Relaxed structures from a DFT study of a free-standing (010) film of 7 cation layers cut from monoclinic (P21/c) HfO2; bare

They can include metastable forms, forms that only their symmetry keeps from distorting, and reference structures, such as a clean host or a free molecule. Many lattices were held, and may come from another functional. Learned potentials proposed many of the starting structures, and made any amorphous part.

A film (14 Hf and 28 O atoms), relaxed in r2SCAN+rVV10:
42
Lattice="5.0868 0 0 0.8486 5.1799 0 0 0 31.3" pbc="T T F"
O 5.496 2.528 7.007
O 3.371 5.142 6.995
Hf 1.48 1.251 8.057
Hf 4.433 3.832 8.052
O 5.923 5.15 8.829
O 2.95 2.532 8.871
O 5.482 2.646 9.639
O 3.423 5.101 9.583
Hf 4.002 1.198 10.42
Hf 1.87 3.891 10.45
O 0.611 0.559 11.334
O 3.18 2.69 11.582
O 3.151 0.186 12.049
O 0.874 3.328 12.156
Hf 1.678 1.508 12.86
Hf 4.293 3.728 13.273
O 5.013 1.763 13.884
O 2.233 0.105 14.366
O 2.722 2.699 14.369
O 5.434 4.363 14.8
Hf 3.843 1.087 15.42
Hf 2.07 4.101 15.88
O 0.479 0.826 16.5
O 3.19 2.489 16.93
O 3.679 5.083 16.934
O 0.9 3.426 17.416
Hf 1.619 1.46 18.027
Hf 4.235 3.68 18.44
O 5.038 1.86 19.144
O 2.762 5.003 19.251
O 2.732 2.499 19.718
O 5.301 4.63 19.966
Hf 4.041 1.298 20.85
Hf 1.909 3.991 20.88
O 2.488 0.089 21.717
O 0.428 2.544 21.66
O 2.961 2.658 22.429
O 5.074 0.039 22.47
Hf 1.477 1.359 23.248
Hf 4.43 3.94 23.243
O 2.538 0.048 24.305
O 5.499 2.661 24.292
